Relaxed point defects in Sr3Si4Se (Pnma)

Each is one defect in a periodic cell, named by the atoms that it adds and removes. Nearby atoms may have rearranged, and its site needn't be the most stable one. Unless it was free, the lattice is the bulk crystal's, which may come from another functional.

One Se vacancy (Se7Si32Sr24), relaxed in r2SCAN:
63
Lattice="-8.5926 0 8.3637 -8.5926 0 -8.3637 -17.1853 -12.2339 0" pbc="T T T"
Sr -21.827 -9.169 -7.547
Sr -15.191 -5.452 -6.476
Sr -10.848 -0.611 -6.106
Si -12.949 -3.007 -5.765
Si -20.844 -10.407 -4.567
Si -20.913 -7.982 -4.553
Si -22.943 -9.276 -4.478
Se -17.185 -6.117 -4.182
Si -11.427 -2.957 -3.886
Si -13.457 -4.252 -3.81
Si -13.526 -1.827 -3.797
Sr -16.839 -3.057 -3.347
Sr -8.218 -3.116 -3.349
Si -21.422 -9.227 -2.598
Sr -23.522 -11.622 -2.257
Sr -23.457 -6.823 -2.313
Sr -14.856 -6.793 -2.308
Sr -27.811 -11.625 -1.931
Sr -19.181 -11.573 -1.904
Sr -19.18 -6.782 -1.888
Si -25.713 -9.253 -1.631
Si -17.103 -9.189 -1.589
Sr -12.543 -3.064 -0.817
Si -9.236 -4.239 -0.376
Si -17.82 -1.846 -0.371
Si -9.171 -1.809 -0.392
Si -17.788 -4.271 -0.314
Si -7.154 -3.076 -0.283
Si -15.752 -3.013 -0.266
Se -21.482 -6.117 0
Se -12.889 -6.117 0
Se -12.889 0 0
Se -4.296 0 0
Si -27.211 -9.221 0.266
Si -18.624 -9.158 0.283
Si -25.176 -7.963 0.314
Si -25.143 -10.388 0.371
Si -16.607 -10.425 0.392
Si -16.542 -7.995 0.376
Sr -21.835 -9.177 0.809
Si -17.25 -2.981 1.631
Si -8.675 -3.045 1.589
Sr -15.218 -5.435 1.866
Sr -6.597 -0.661 1.904
Sr -15.152 -0.608 1.931
Sr -19.506 -5.411 2.313
Sr -10.922 -5.441 2.308
Sr -10.877 -0.668 2.27
Si -12.978 -3.045 2.6
Sr -26.124 -9.177 3.347
Sr -17.56 -9.118 3.349
Si -20.787 -10.367 3.803
Si -20.859 -7.945 3.817
Si -22.887 -9.206 3.865
Se -17.185 -6.117 4.182
Se -8.593 0 4.182
Si -13.512 -4.289 4.547
Si -11.484 -3.028 4.499
Si -13.584 -1.867 4.56
Si -21.393 -9.189 5.764
Sr -23.494 -11.565 6.093
Sr -19.153 -6.799 6.498
Sr -12.536 -3.057 7.554
